Relaxed structures: BiOCl on GaTe

In the stack, the two sheets are strained by up to about 3% to share a cell.

The stack (Bi24Cl24Ga24O24Te24), relaxed in r2SCAN+rVV10:
120
Lattice="12.184 0 0 -4.4667 14.3528 0 0 0 27.8499" pbc="T T F"
Te 2.009 1.203 7.014
Te 6.066 1.204 7.011
Te 10.129 1.2 7.016
Te -0.124 4.788 7.015
Te 3.938 4.792 7.012
Te 7.997 4.79 7.01
Te -2.257 8.38 7.01
Te 1.803 8.379 7.013
Te 5.866 8.381 7.01
Te -0.33 11.97 7.01
Te 3.73 11.968 7.014
Te 7.796 11.969 7.012
Ga 1.927 3.581 8.26
Ga 5.98 3.579 8.259
Ga 10.038 3.578 8.257
Ga -0.216 7.167 8.256
Ga 3.852 7.17 8.257
Ga 7.908 7.168 8.254
Ga -2.345 10.755 8.258
Ga 1.71 10.756 8.257
Ga 5.78 10.76 8.256
Ga -0.415 14.343 8.261
Ga 3.639 14.344 8.258
Ga 7.713 14.346 8.26
Ga 1.927 3.58 10.696
Ga 5.981 3.58 10.694
Ga 10.042 3.578 10.688
Ga -0.213 7.164 10.686
Ga 3.849 7.169 10.687
Ga 7.911 7.167 10.68
Ga -2.343 10.756 10.69
Ga 1.706 10.755 10.689
Ga 5.777 10.762 10.682
Ga -0.416 14.344 10.699
Ga 3.638 14.347 10.691
Ga 7.712 14.347 10.695
Te 10.127 1.199 11.94
Te -0.117 4.785 11.938
Te 3.944 4.802 11.946
Te 8.007 4.798 11.927
Te -2.255 8.37 11.922
Te 1.802 8.382 11.936
Te 5.865 8.388 11.91
Te 3.72 11.97 11.93
Te 7.786 11.958 11.93
Te 2.009 1.2 11.957
Te 6.066 1.209 11.954
Te -0.334 11.965 11.952
Cl 8.243 0.764 15.501
Cl -0.244 1.97 15.499
Cl 3.439 3.153 15.506
Cl 7.112 4.348 15.525
Cl -1.378 5.562 15.508
Cl 2.326 6.742 15.502
Cl 6.019 7.933 15.543
Cl -2.485 9.157 15.533
Cl 1.21 10.341 15.498
Cl 4.915 11.525 15.517
Cl -3.584 12.742 15.521
Cl 0.091 13.929 15.501
Bi 2.156 0.768 16.901
Bi 5.842 1.963 16.902
Bi 9.533 3.159 16.908
Bi 1.039 4.354 16.904
Bi 4.726 5.55 16.906
Bi 8.417 6.748 16.912
Bi -0.077 7.944 16.908
Bi 3.608 9.141 16.909
Bi 7.299 10.338 16.911
Bi -1.194 11.534 16.905
Bi 2.492 12.73 16.905
Bi 6.183 13.926 16.907
O 0.309 0.172 18.168
O 6.402 0.169 18.206
O 3.999 1.366 18.17
O 10.091 1.367 18.205
O 1.596 2.564 18.206
O 7.689 2.561 18.169
O -0.808 3.758 18.167
O 5.284 3.757 18.209
O 2.881 4.953 18.17
O 8.975 4.953 18.208
O 6.571 6.149 18.172
O 0.48 6.151 18.206
O -1.923 7.347 18.17
O 4.167 7.347 18.209
O 1.766 8.543 18.168
O 7.859 8.543 18.211
O -0.635 9.739 18.207
O 5.454 9.739 18.171
O -3.039 10.937 18.171
O 3.052 10.935 18.206
O 0.651 12.132 18.168
O 6.742 12.133 18.208
O -1.752 13.328 18.208
O 4.339 13.327 18.168
Bi 8.245 0.768 19.47
Bi -0.246 1.964 19.471
Bi 3.441 3.159 19.47
Bi 7.128 4.355 19.47
Bi -1.365 5.552 19.472
Bi 2.325 6.747 19.472
Bi 6.013 7.943 19.471
Bi -2.482 9.141 19.471
Bi 1.206 10.337 19.472
Bi 4.897 11.533 19.471
Bi -3.597 12.73 19.471
Bi 0.089 13.926 19.47
Cl 2.154 0.768 20.874
Cl 5.845 1.964 20.873
Cl 9.534 3.162 20.872
Cl 1.037 4.356 20.873
Cl 4.727 5.553 20.873
Cl 8.418 6.75 20.872
Cl -0.079 7.944 20.873
Cl 3.611 9.142 20.872
Cl 7.3 10.339 20.872
Cl -1.195 11.532 20.873
Cl 2.495 12.729 20.872
Cl 6.183 13.927 20.872
